Relaxed structures: TaGe2 on InAlAs2(001)

The contact is strained to fit the semiconductor's face, in one or more orientations, and the learned potential PET-MAD chose the terminations. DFT then relaxed each cell, with the semiconductor's middle held.

A periodic cell with two interfaces (Al24As55Ge57In24Ta33), relaxed in r2SCAN:
193
Lattice="8.3112 0 0 0 12.4669 0 1.9088 -4.2451 40.3462" pbc="T T T"
As 2.078 0 0
As 6.233 0 0
As 2.078 4.156 0
As 6.233 4.156 0
As 2.078 8.311 0
As 6.233 8.311 0
In 2.078 2.078 1.603
In 6.233 2.078 1.603
In 2.078 6.233 1.603
In 6.233 6.233 1.603
In 2.078 10.389 1.603
In 6.233 10.389 1.603
As 4.156 2.078 3.206
As 8.311 2.078 3.206
As 4.156 6.233 3.206
As 8.311 6.233 3.206
As 4.156 10.389 3.206
As 8.311 10.389 3.206
Al 4.156 0 4.554
Al 8.311 0 4.554
Al 4.156 4.156 4.554
Al 8.311 4.156 4.554
Al 4.156 8.311 4.554
Al 8.311 8.311 4.554
As 2.08 0.029 5.907
As 6.229 -0.027 5.92
As 2.073 4.123 5.907
As 6.235 4.179 5.92
As 2.077 8.31 5.866
As 6.232 8.31 5.92
In 2.029 6.233 7.44
In 2.113 10.386 7.442
In 6.226 2.076 7.479
In 2.071 2.075 7.563
In 6.205 6.252 7.556
In 6.246 10.366 7.556
As 8.264 2.033 9.148
As 4.187 2.115 9.15
As 4.049 6.267 9.078
As 8.331 6.262 9.11
As 8.401 10.348 9.077
As 4.12 10.353 9.113
Al 4.194 -0.014 10.413
Al 8.25 4.162 10.409
Al 8.405 -0.086 10.458
Al 4.034 4.232 10.459
Al 3.98 8.284 10.536
Al 8.465 8.33 10.535
As 6.223 8.305 11.636
As 6.279 -0.57 11.694
As 6.161 4.717 11.69
As 2.187 0.018 11.897
As 1.938 4.125 11.896
As 2.064 8.306 12.139
Ge 6.829 0.991 13.437
Ge 5.606 3.154 13.428
Ta 3.395 1.654 13.613
Ta 0.741 2.475 13.61
Ta 1.01 5.921 13.634
Ta 6.16 6.613 13.585
Ta 6.274 9.992 13.586
Ta 3.114 10.686 13.636
Ge 3.569 6.175 14.184
Ge 8.866 10.431 14.181
Ge 4.994 -0.28 14.849
Ge 7.444 4.414 14.845
Ge 7.93 8.069 14.773
Ge 4.506 8.539 14.784
Ge 1.752 0.218 15.018
Ge 2.376 3.912 15.019
Ta 2.059 8.299 15.746
Ta 7.561 -0.073 15.799
Ta 4.875 4.207 15.798
Ge 3.69 1.699 16.312
Ge 8.746 2.429 16.31
Ge 6.042 6.624 16.319
Ge 6.396 9.976 16.322
Ge 0.885 5.891 16.355
Ge 3.235 10.711 16.361
Ge 6.216 2.062 17.017
Ge 3.465 6.239 17.03
Ge 8.97 10.368 17.033
Ta 5.07 -0.341 17.781
Ta 1.849 0.312 17.824
Ta 2.275 3.815 17.816
Ta 7.362 4.467 17.771
Ta 7.844 7.977 17.797
Ta 4.595 8.637 17.802
Ge 7.608 -0.017 18.578
Ge 4.823 4.139 18.566
Ge 2.064 8.305 18.585
Ge 3.237 -1.778 19.24
Ge 3.648 1.754 19.236
Ge 8.773 2.362 19.221
Ge 9.198 5.916 19.209
Ge 6.011 6.534 19.223
Ge 6.424 10.066 19.234
Ta 6.212 2.063 19.945
Ta 8.985 -2.09 19.971
Ta 3.446 6.223 19.959
Ge 5.062 -0.364 20.638
Ge 1.832 0.333 20.645
Ge 2.289 3.791 20.621
Ge 7.367 4.495 20.607
Ge 7.841 7.953 20.626
Ge 4.607 8.645 20.636
Ge 4.831 4.143 21.339
Ge 7.6 -0.019 21.366
Ge 2.064 8.304 21.37
Ta 8.755 2.365 22.039
Ta 9.216 5.909 22.022
Ta 6.005 6.536 22.021
Ta 3.228 -1.776 22.084
Ta 3.664 1.746 22.061
Ta 6.432 10.071 22.054
Ge 8.981 -2.087 22.889
Ge 6.2 2.059 22.857
Ge 3.474 6.219 22.855
Ge 5.026 -0.338 23.542
Ge 2.27 3.784 23.47
Ge 7.373 4.486 23.463
Ge 7.756 7.995 23.518
Ge 4.662 8.637 23.521
Ge 1.892 0.301 23.56
Ta 4.796 4.13 24.18
Ta 2.055 8.285 24.217
Ta 7.618 -0.027 24.255
Ge 8.712 2.434 24.844
Ge 9.291 5.834 24.803
Ge 3.21 -1.754 25.107
Ge 3.687 1.773 25.099
Ge 5.951 6.504 25.081
Ge 6.462 -2.46 25.185
Ge 9.007 -2.111 25.7
Ge 6.187 2.126 25.712
Ge 3.444 6.151 25.695
Ta 5.143 -0.252 26.241
Ta 7.49 4.447 26.199
Ta 7.947 7.872 26.222
Ta 4.465 8.514 26.206
Ta 1.688 0.395 26.287
Ta 2.193 3.852 26.315
Ge 2.033 8.268 27.048
As 7.57 -0.025 27.063
Ge 5.095 4.29 27.078
As 9.075 5.807 27.737
As 8.694 2.429 27.776
As 3.523 -0.115 28.283
As 3.412 3.946 28.71
As 4.953 8.33 28.729
As 7.39 8.655 28.727
In 3.933 -2.068 30.117
In 3.966 1.759 30.121
In 4.073 6.179 30.117
In 8.001 -1.578 30.163
In 8.232 1.281 30.196
In 8.229 6.556 30.19
As 1.824 -2.185 31.69
As 6.097 1.963 31.653
As 6.137 6.089 31.731
As 5.983 -2.089 31.801
As 1.928 1.946 31.781
As 1.991 6.206 31.755
Al 1.917 -0.123 33.112
Al 6.022 -0.047 33.13
Al 6.095 4.015 33.061
Al 1.927 4.062 33.069
Al 6.055 8.233 33.059
Al 1.926 8.26 33.114
As 4.011 4.064 34.425
As 8.162 4.061 34.432
As 8.134 8.226 34.432
As 3.967 -0.085 34.484
As 8.13 -0.09 34.45
As 4.002 8.224 34.453
In 3.987 -2.167 36.048
In 8.142 -2.167 36.048
In 3.987 1.988 36.048
In 8.142 1.988 36.048
In 3.987 6.144 36.048
In 8.142 6.144 36.048
As 1.909 -2.167 37.651
As 6.064 -2.167 37.651
As 1.909 1.988 37.651
As 6.064 1.988 37.651
As 1.909 6.144 37.651
As 6.064 6.144 37.651
Al 1.909 -0.09 38.998
Al 6.064 -0.09 38.998
Al 1.909 4.066 38.998
Al 6.064 4.066 38.998
Al 1.909 8.222 38.998
Al 6.064 8.222 38.998

A periodic cell with two interfaces (Al24As54Ge79In24Ta43), relaxed in r2SCAN:
224
Lattice="-8.3112 0 0 -4.1556 -12.4669 0 -0.0048 -0.441 44.4492" pbc="T T T"
As -10.389 -8.311 0
As -6.233 -8.311 0
As -6.233 -4.156 0
As -2.078 -4.156 0
As -6.233 0 0
As -2.078 0 0
In -10.389 -10.389 1.603
In -6.233 -10.389 1.603
In -6.233 -6.233 1.603
In -2.078 -6.233 1.603
In -6.233 -2.078 1.603
In -2.078 -2.078 1.603
As -8.311 -10.389 3.206
As -4.156 -10.389 3.206
As -8.311 -6.233 3.206
As -4.156 -6.233 3.206
As -8.311 -2.078 3.206
As -4.156 -2.078 3.206
Al -8.311 -12.467 4.554
Al -4.156 -12.467 4.554
Al -8.311 -8.311 4.554
Al -4.156 -8.311 4.554
Al -8.311 -4.156 4.554
Al -4.156 -4.156 4.554
As -10.392 -12.502 5.916
As -6.232 -12.453 5.914
As -10.389 -8.312 5.887
As -6.233 -8.312 5.893
As -6.234 -4.171 5.914
As -2.075 -4.122 5.916
In -10.345 -10.398 7.477
In -6.292 -10.369 7.518
In -6.174 -6.255 7.517
In -2.121 -6.227 7.476
In -6.241 -2.116 7.543
In -2.071 -2.042 7.543
As -4.144 -10.218 9.002
As -8.322 -6.408 9
As -4.156 -2.08 9.112
As -8.34 -10.451 9.174
As -4.126 -6.174 9.173
As -8.312 -2.08 9.189
Al -4.128 -12.222 10.338
Al -8.341 -4.405 10.337
Al -8.337 -12.548 10.526
Al -8.336 -8.373 10.525
Al -4.129 -8.253 10.525
Al -4.13 -4.079 10.526
As -6.356 -3.9 11.667
As -1.957 -0.261 11.668
As -10.495 -12.283 11.834
As -6.232 -8.312 11.752
As -1.973 -4.348 11.834
As -10.388 -8.312 12.012
Ta -8.312 -2.082 12.112
Ge -7.701 -10.869 14.041
Ta -10.45 -10.595 14.023
Ta -2.017 -6.038 14.024
Ge -4.764 -5.765 14.041
Ge -4.818 -10.776 14.059
Ge -7.649 -5.863 14.057
Ge -9.351 -3.355 14.073
Ge -4.158 -2.083 14.104
Ge -7.271 -0.813 14.073
Ge -8.893 -8.363 14.188
Ta -6.234 -8.319 14.248
Ge -3.574 -8.27 14.189
Ta -6.378 -3.449 14.197
Ta -1.933 -0.721 14.197
Ge -8.988 -10.887 16.281
Ge -11.799 -10.734 16.324
Ge -8.979 -5.902 16.325
Ge -3.48 -5.75 16.282
Ge -4.831 -3.379 16.342
Ge -3.48 -0.792 16.342
Ta -6.227 -10.821 16.397
Ta -10.39 -8.318 16.436
Ge -7.639 -8.304 16.448
Ge -4.828 -8.334 16.447
Ta -6.24 -5.816 16.398
Ge -7.709 -3.313 16.378
Ge -0.603 -0.859 16.378
Ta -2.124 -3.305 16.463
Ta -6.187 -0.868 16.463
Ge -6.947 -12.071 18.637
Ta -4.136 -12.052 18.649
Ge -9.662 -12.036 18.643
Ge -11.105 -9.587 18.647
Ge -9.674 -7.052 18.646
Ge -5.521 -4.567 18.639
Ge -2.805 -4.602 18.644
Ge -6.951 -2.115 18.637
Ta -4.158 -2.085 18.628
Ge -1.362 -2.057 18.636
Ta -8.321 -9.58 18.662
Ge -5.515 -9.573 18.653
Ge -6.953 -7.063 18.654
Ta -4.144 -7.058 18.663
Ta -8.332 -4.587 18.65
Ta -10.388 -10.817 20.919
Ge -7.627 -10.848 20.905
Ge -4.834 -10.789 20.912
Ge -3.477 -8.355 20.905
Ge -8.989 -8.284 20.903
Ta -6.232 -8.316 20.897
Ge -7.639 -5.85 20.916
Ge -4.839 -5.792 20.911
Ta -2.08 -5.823 20.917
Ge -3.476 -3.354 20.904
Ge -8.988 -3.29 20.901
Ta -6.231 -3.331 20.914
Ge -7.635 -0.879 20.9
Ge -4.83 -0.816 20.901
Ta -2.079 -0.84 20.909
Ge -11.793 -10.785 23.179
Ge -8.981 -10.842 23.178
Ta -6.234 -10.813 23.195
Ge -4.84 -8.357 23.187
Ta -10.386 -8.319 23.182
Ge -7.628 -8.283 23.184
Ge -8.991 -5.851 23.192
Ta -6.235 -5.826 23.194
Ge -3.481 -5.791 23.186
Ge -4.831 -3.369 23.184
Ge -7.634 -3.306 23.188
Ta -2.076 -3.341 23.185
Ge -0.681 -0.874 23.184
Ta -6.236 -0.833 23.178
Ge -3.474 -0.802 23.187
Ge -9.667 -12.068 25.414
Ta -4.149 -12.058 25.433
Ge -11.112 -9.559 25.416
Ta -8.319 -9.567 25.435
Ta -4.156 -7.074 25.429
Ge -6.954 -2.068 25.448
Ta -4.155 -2.086 25.431
Ge -6.948 -12.047 25.461
Ge -5.52 -9.581 25.464
Ge -9.668 -7.091 25.452
Ge -6.95 -7.051 25.457
Ta -8.31 -4.578 25.461
Ge -5.515 -4.59 25.452
Ge -2.794 -4.564 25.454
Ge -1.362 -2.106 25.453
Ta -10.388 -10.811 27.605
Ge -7.673 -10.823 27.75
Ge -3.458 -8.353 27.692
Ge -8.973 -8.289 27.739
Ta -6.269 -8.335 27.699
Ge -4.806 -5.802 27.723
Ta -2.075 -5.817 27.666
Ge -3.505 -3.355 27.727
Ta -6.236 -3.342 27.664
Ge -7.65 -0.87 27.739
Ge -4.856 -0.808 27.691
Ta -2.044 -0.825 27.697
Ge -4.792 -10.806 27.751
Ge -7.679 -5.87 27.773
Ge -8.944 -3.287 27.773
Ge -4.837 -8.361 29.882
Ta -6.198 -5.798 29.934
Ta -2.112 -3.366 29.937
Ge -3.475 -0.802 29.879
Ta -6.233 -10.811 29.953
Ta -10.403 -8.304 29.984
Ge -3.354 -5.827 30.035
Ge -4.961 -3.334 30.039
Ta -6.221 -0.855 29.982
Ge -11.724 -10.869 30.07
Ge -9.054 -10.765 30.066
Ge -7.683 -8.308 30.2
Ge -8.952 -5.835 30.154
Ge -7.669 -3.329 30.151
Ge -0.629 -0.857 30.203
Ta -4.478 -7.042 32.019
Ta -3.821 -2.12 32.021
As -6.389 -12.491 32.104
As -6.078 -9.136 32.112
As -5.855 -4.839 32.38
As -2.467 -4.34 32.376
As -10.722 -8.61 32.543
As -5.9 -0.567 32.545
In -10.391 -10.824 34.054
In -6.235 -10.823 34.227
In -2.141 -6.486 34.151
In -6.179 -2.692 34.15
In -6.189 -6.841 34.318
In -2.139 -2.338 34.328
As -8.361 -10.824 35.785
As -4.11 -10.836 35.785
As -8.348 -6.655 35.764
As -8.286 -2.537 35.764
As -4.103 -6.63 35.952
As -4.223 -2.565 35.959
Al -8.327 -8.758 37.153
Al -4.117 -8.766 37.185
Al -8.316 -4.595 37.166
Al -8.304 -0.437 37.153
Al -4.203 -0.429 37.187
Al -4.163 -4.598 37.302
As -6.231 -8.749 38.512
As -2.088 -0.443 38.512
As -10.371 -8.758 38.552
As -6.273 -4.602 38.568
As -2.051 -4.593 38.566
As -6.26 -0.435 38.553
In -10.394 -10.83 40.151
In -6.238 -10.83 40.151
In -10.394 -6.674 40.151
In -6.238 -6.674 40.151
In -6.238 -2.519 40.151
In -2.083 -2.519 40.151
As -8.316 -10.83 41.754
As -4.16 -10.83 41.754
As -8.316 -6.674 41.754
As -4.16 -6.674 41.754
As -8.316 -2.519 41.754
As -4.16 -2.519 41.754
Al -8.316 -8.752 43.101
Al -4.16 -8.752 43.101
Al -8.316 -4.597 43.101
Al -4.16 -4.597 43.101
Al -8.316 -0.441 43.101
Al -4.16 -0.441 43.101

A periodic cell with two interfaces (Al23As54Ge48In24Ta27), relaxed in r2SCAN:
176
Lattice="8.3112 0 0 0 12.4669 0 -1.3794 2.0673 36.8173" pbc="T T T"
As 2.078 0 0
As 6.233 0 0
As 2.078 4.156 0
As 6.233 4.156 0
As 2.078 8.311 0
As 6.233 8.311 0
In 2.078 2.078 1.603
In 6.233 2.078 1.603
In 2.078 6.233 1.603
In 6.233 6.233 1.603
In 2.078 10.389 1.603
In 6.233 10.389 1.603
As 0 2.078 3.206
As 4.156 2.078 3.206
As 0 6.233 3.206
As 4.156 6.233 3.206
As 0 10.389 3.206
As 4.156 10.389 3.206
Al 0 4.156 4.554
Al 4.156 4.156 4.554
Al 0 8.311 4.554
Al 4.156 8.311 4.554
Al 0 12.467 4.554
Al 4.156 12.467 4.554
As 2.072 4.163 5.884
As 6.24 4.202 5.913
As 2.082 8.325 5.912
As 6.23 8.291 5.912
As 2.072 12.415 5.912
As 6.24 12.455 5.884
In 2.045 2.066 7.445
In 6.272 2.084 7.446
In 2.188 6.227 7.504
In 6.129 10.389 7.503
In 6.088 6.246 7.598
In 2.227 10.369 7.598
As 4.158 2.072 8.994
As 0.024 6.217 9.044
As -0.019 10.39 9.045
As 0.005 2.071 9.147
As 4.073 6.435 9.274
As 4.244 10.175 9.271
Al 4.108 4.197 10.198
Al 4.216 12.413 10.195
Al 0.007 8.303 10.338
Al -0.147 4.197 10.458
Al 0.158 12.41 10.457
As 2.026 3.932 11.783
As 6.006 4.232 11.759
As 2.32 12.364 11.755
As 6.298 12.68 11.778
As 1.655 8.787 12.147
As 6.682 7.799 12.152
Ge 2.821 6.276 12.825
Ge 5.521 10.329 12.817
Ge 0.01 2.062 12.914
Ta 2.425 1.759 13.639
Ta 5.91 2.371 13.643
Ta 5.379 6 13.695
Ta 2.959 10.588 13.689
Ta 0.232 6.806 13.778
Ta -0.208 9.787 13.773
Ge 1.401 4.251 14.417
Ge 4.172 8.299 14.378
Ge 6.931 12.342 14.417
Ge 3.952 3.812 14.801
Ge 4.383 12.781 14.8
Ge 7.192 4.531 14.932
Ge 1.144 12.058 14.919
Ge 6.641 7.966 15.183
Ge 1.695 8.629 15.176
Ta 0.016 2.064 15.671
Ta 2.811 6.191 15.756
Ta 5.523 10.402 15.757
Ge 2.607 1.736 16.373
Ge 5.728 2.389 16.375
Ge 5.35 5.853 16.458
Ge 0.21 6.539 16.5
Ge -0.185 10.057 16.497
Ge 2.981 10.738 16.45
Ge 1.413 4.129 17.123
Ge 4.168 8.303 17.13
Ge 6.917 12.461 17.125
Ta 3.954 3.819 17.869
Ta 7.15 4.47 17.895
Ta 1.172 12.145 17.862
Ta 4.385 12.775 17.868
Ta 6.709 7.958 17.98
Ta 1.627 8.622 17.96
Ge 0.01 2.068 18.548
Ge 2.784 6.214 18.578
Ge 5.55 10.378 18.596
Ge 2.551 1.717 19.289
Ge 5.785 2.417 19.303
Ge 3.004 10.726 19.32
Ge 5.322 5.872 19.351
Ge 0.248 6.572 19.374
Ge -0.231 10.018 19.356
Ta 1.406 4.135 19.953
Ta 4.16 8.299 19.976
Ta 6.926 12.461 19.971
Ge 3.975 3.818 20.712
Ge 7.133 4.441 20.749
Ge 1.184 12.156 20.703
Ge 4.366 12.767 20.705
Ge 6.732 7.983 20.798
Ge 1.593 8.619 20.764
Ge 2.782 6.214 21.307
Ge -0.01 2.058 21.377
Ge 5.566 10.395 21.391
Ta 2.554 1.715 22.132
Ta 3.001 10.736 22.144
Ta 5.759 2.414 22.233
Ta 5.316 5.848 22.27
Ta 0.245 6.592 22.286
Ta -0.203 10.04 22.259
Ge 1.399 4.131 22.777
Ge 4.161 8.309 22.802
Ge 6.933 12.464 22.874
Ge 3.894 3.778 23.637
Ge 7.205 4.497 23.647
Ge 1.175 12.053 23.617
Ge 4.38 12.873 23.62
Ge 6.664 7.94 23.669
Ge 1.659 8.669 23.659
Ta 2.781 6.22 23.982
Ta 0.089 2.062 24.116
Ta 5.465 10.389 24.123
As 2.606 1.974 24.876
As 2.947 10.489 24.88
As 5.965 2.097 25.083
As 5.077 6.158 25.123
As 0.492 6.276 25.136
As -0.417 10.355 25.098
In 0.599 3.782 26.442
In 4.949 8.661 26.44
In 5.017 12.112 26.537
In 0.543 12.803 26.537
In 5.001 4.02 26.765
In 0.552 8.421 26.769
As 2.779 12.457 28.038
As 2.73 4.098 28.089
As 2.822 8.348 28.092
As 7.064 4.148 28.332
As 6.796 8.298 28.331
As 6.935 12.458 28.314
Al 2.792 2.034 29.492
Al 2.777 6.223 29.457
Al 2.763 10.414 29.493
Al 6.933 2.069 29.643
Al 6.931 6.223 29.638
Al 6.932 10.378 29.641
As 0.739 2.056 30.914
As 4.828 2.068 30.918
As 0.739 6.232 30.901
As 4.813 6.213 30.902
As 0.726 10.378 30.918
As 4.816 10.391 30.915
In 0.698 4.145 32.519
In 4.854 4.145 32.519
In 0.698 8.301 32.519
In 4.854 8.301 32.519
In 0.698 12.456 32.519
In 4.854 12.456 32.519
As 2.776 4.145 34.122
As 6.932 4.145 34.122
As 2.776 8.301 34.122
As 6.932 8.301 34.122
As 2.776 12.456 34.122
As 6.932 12.456 34.122
Al 2.776 2.067 35.47
Al 6.932 2.067 35.47
Al 2.776 6.223 35.47
Al 6.932 6.223 35.47
Al 2.776 10.379 35.47
Al 6.932 10.379 35.47
